Relaxed structures from a DFT study of an adlayer of N(CH3)3 on Al-terminated RuAl(100)

They can include metastable forms and reference structures, such as a clean host or a free molecule. Learned potentials proposed many of the starting structures, and made any amorphous part.

A slab (Al48C12H36N4Ru36), relaxed in rev-vdW-DF2 with the first 48 atoms held:
136
Lattice="10.7907 0 0 -4.1503 9.9606 0 0 0 27.5" pbc="T T F"
Al 0 0 6
Al 4.15 0.83 6
Al 8.3 1.66 6
Al 1.66 2.49 6
Al 5.81 3.32 6
Al -0.83 4.15 6
Al 3.32 4.98 6
Al 7.471 5.81 6
Al 0.83 6.64 6
Al 4.98 7.471 6
Al -1.66 8.3 6
Al 2.49 9.131 6
Ru 2.075 0.415 7.496
Ru 6.225 1.245 7.496
Ru -0.415 2.075 7.496
Ru 3.735 2.905 7.496
Ru 7.886 3.735 7.496
Ru 1.245 4.565 7.496
Ru 5.395 5.395 7.496
Ru -1.245 6.225 7.496
Ru 2.905 7.056 7.496
Ru 7.055 7.886 7.496
Ru 0.415 8.716 7.496
Ru 4.565 9.546 7.496
Al 0 0 8.993
Al 4.15 0.83 8.993
Al 8.3 1.66 8.993
Al 1.66 2.49 8.993
Al 5.81 3.32 8.993
Al -0.83 4.15 8.993
Al 3.32 4.98 8.993
Al 7.471 5.81 8.993
Al 0.83 6.64 8.993
Al 4.98 7.471 8.993
Al -1.66 8.3 8.993
Al 2.49 9.131 8.993
Ru 2.075 0.415 10.489
Ru 6.225 1.245 10.489
Ru -0.415 2.075 10.489
Ru 3.735 2.905 10.489
Ru 7.886 3.735 10.489
Ru 1.245 4.565 10.489
Ru 5.395 5.395 10.489
Ru -1.245 6.225 10.489
Ru 2.905 7.056 10.489
Ru 7.055 7.886 10.489
Ru 0.415 8.716 10.489
Ru 4.565 9.546 10.489
Al 4.151 0.828 11.981
Al 8.283 1.669 11.969
Al 1.666 2.489 11.961
Al 5.813 3.321 11.972
Al -0.835 4.157 11.963
Al 3.334 4.969 11.966
Al 7.471 5.808 11.981
Al 0.813 6.65 11.969
Al 4.986 7.469 11.961
Al -1.658 8.302 11.972
Al 2.485 9.137 11.963
Al -4.136 9.949 11.966
Ru 6.209 1.236 13.549
Ru -0.421 2.069 13.493
Ru 3.735 2.884 13.537
Ru 1.249 4.575 13.517
Ru -1.261 6.216 13.548
Ru 2.899 7.049 13.493
Ru 7.055 7.864 13.537
Ru 4.569 9.555 13.517
Ru 2.095 0.426 13.551
Ru 7.887 3.757 13.553
Ru 5.415 5.406 13.552
Ru 0.417 8.738 13.553
Al 8.294 1.675 14.781
Al 1.64 2.501 14.765
Al 5.806 3.313 14.754
Al -0.815 4.131 14.772
Al 3.334 4.973 14.767
Al 0.824 6.655 14.781
Al 4.96 7.481 14.765
Al -1.665 8.294 14.754
Al 2.506 9.112 14.772
Al -4.137 9.954 14.767
Al 4.151 0.832 14.957
Al 7.472 5.812 14.957
N 4.13 0.822 17.258
N 7.451 5.803 17.257
H -0.011 1.423 17.448
H 6.151 1.459 17.377
H 2.527 2.191 17.421
H 4.139 2.936 17.374
H 7.088 3.731 17.438
H 5.619 4.767 17.366
H -1.321 6.45 17.377
H 3.301 6.384 17.448
H 5.842 7.165 17.419
H 7.451 7.917 17.373
H -0.393 8.713 17.438
H -1.858 9.754 17.367
H -1.562 4.684 17.461
H 1.751 9.655 17.461
C 5.501 0.669 17.78
C 3.565 2.087 17.769
C 6.639 4.681 17.768
H 1.521 4.806 17.824
C -1.967 5.657 17.779
C 6.881 7.066 17.768
C -0.838 9.664 17.768
H 4.863 9.781 17.801
C -0.21 1.867 18.438
H 0.011 2.941 18.372
C 3.119 6.832 18.439
H 3.352 7.904 18.368
C 8.874 0.243 18.81
N 9.187 1.662 18.795
C 1.396 5.231 18.834
N 1.727 6.646 18.812
H 5.493 0.715 18.887
H 3.58 2.098 18.877
H 6.603 4.702 18.875
H -1.976 5.703 18.887
H 6.896 7.076 18.875
H -0.873 9.684 18.876
H 7.828 0.096 19.111
H 0.351 5.098 19.144
H 0.486 1.409 19.183
H 3.817 6.368 19.178
H 2.039 4.657 19.544
H 5.368 9.636 19.527
H 9.095 3.363 20.022
H 1.67 8.35 20.037
C 8.871 2.287 20.068
C 1.433 7.277 20.087
H 7.799 2.166 20.29
H 0.362 7.17 20.322
H 9.452 1.85 20.914
H 2.018 6.835 20.928

A slab (Al48C12H36N4Ru36), relaxed in rev-vdW-DF2 with the first 48 atoms held:
136
Lattice="10.7907 0 0 -4.1503 9.9606 0 0 0 27.5" pbc="T T F"
Al 0 0 6
Al 4.15 0.83 6
Al 8.3 1.66 6
Al 1.66 2.49 6
Al 5.81 3.32 6
Al -0.83 4.15 6
Al 3.32 4.98 6
Al 7.471 5.81 6
Al 0.83 6.64 6
Al 4.98 7.471 6
Al -1.66 8.3 6
Al 2.49 9.131 6
Ru 2.075 0.415 7.496
Ru 6.225 1.245 7.496
Ru -0.415 2.075 7.496
Ru 3.735 2.905 7.496
Ru 7.886 3.735 7.496
Ru 1.245 4.565 7.496
Ru 5.395 5.395 7.496
Ru -1.245 6.225 7.496
Ru 2.905 7.056 7.496
Ru 7.055 7.886 7.496
Ru 0.415 8.716 7.496
Ru 4.565 9.546 7.496
Al 0 0 8.993
Al 4.15 0.83 8.993
Al 8.3 1.66 8.993
Al 1.66 2.49 8.993
Al 5.81 3.32 8.993
Al -0.83 4.15 8.993
Al 3.32 4.98 8.993
Al 7.471 5.81 8.993
Al 0.83 6.64 8.993
Al 4.98 7.471 8.993
Al -1.66 8.3 8.993
Al 2.49 9.131 8.993
Ru 2.075 0.415 10.489
Ru 6.225 1.245 10.489
Ru -0.415 2.075 10.489
Ru 3.735 2.905 10.489
Ru 7.886 3.735 10.489
Ru 1.245 4.565 10.489
Ru 5.395 5.395 10.489
Ru -1.245 6.225 10.489
Ru 2.905 7.056 10.489
Ru 7.055 7.886 10.489
Ru 0.415 8.716 10.489
Ru 4.565 9.546 10.489
Al 0.006 0.006 11.957
Al 4.147 0.849 11.983
Al 8.299 1.663 11.959
Al 1.686 2.496 11.994
Al 5.786 3.314 11.994
Al -0.829 4.148 11.959
Al 3.322 4.961 11.982
Al 7.465 5.804 11.957
Al 0.839 6.63 11.962
Al 4.979 7.454 11.959
Al -1.66 8.317 11.96
Al 2.481 9.142 11.961
Ru 2.068 0.432 13.544
Ru -0.397 2.076 13.514
Ru 7.869 3.735 13.519
Ru 5.403 5.378 13.541
Ru -1.241 6.242 13.495
Ru 2.904 7.063 13.517
Ru 7.054 7.885 13.499
Ru 0.414 8.707 13.517
Ru 4.562 9.528 13.496
Ru 6.226 1.266 13.551
Ru 1.245 4.546 13.55
Ru 3.736 2.906 13.66
Al 8.325 1.645 14.735
Al -0.852 4.163 14.734
Al 4.154 0.799 14.787
Al 3.317 5.014 14.788
Al 7.486 5.823 14.76
Al 0.834 6.628 14.786
Al 4.987 7.455 14.776
Al -1.672 8.309 14.778
Al 2.485 9.144 14.775
Al 6.624 9.95 14.759
Al 1.617 2.481 14.962
Al 5.853 3.335 14.967
H -0.612 1.581 17.236
H 8.128 4.119 17.208
H 7.965 2.344 17.336
N 1.325 2.423 17.279
H -0.556 3.363 17.3
N 6.146 3.405 17.271
H 6.219 5.515 17.439
H 3.605 8.75 17.442
H 1.356 0.321 17.459
H 2.952 1.07 17.477
H 5.878 1.326 17.493
H 3.011 3.663 17.541
H 1.458 4.521 17.5
H 4.588 4.85 17.465
H 4.389 2.294 17.563
H -0.391 8.452 17.647
C -0.09 2.442 17.677
C 7.556 3.307 17.677
H -1.131 6.164 17.662
C 1.921 1.189 17.827
C 5.614 4.676 17.809
H 5.958 8.817 17.756
C 5.436 2.261 17.869
C 1.967 3.617 17.864
H 2.584 7.697 18.462
C 3.456 8.369 18.466
C -0.255 8.407 18.74
H -0.181 2.412 18.782
H 7.644 3.367 18.78
C -0.984 6.13 18.755
C 5.83 8.483 18.799
H 1.899 1.205 18.934
H 5.638 4.664 18.915
N 4.644 7.651 18.898
H 5.502 2.289 18.975
H 1.922 3.584 18.971
H -0.71 5.104 19.044
H 0.565 9.09 19.014
N 0.074 7.049 19.142
H 6.723 7.906 19.086
H 3.232 9.242 19.13
H -1.958 6.375 19.245
H -1.19 8.772 19.23
H 5.774 9.387 19.455
C 4.473 7.117 20.236
H 3.608 6.437 20.259
H 5.371 6.555 20.537
C 0.34 6.973 20.568
H 0.63 5.947 20.841
H 1.167 7.65 20.832
H 4.301 7.918 20.995
H -0.548 7.256 21.182
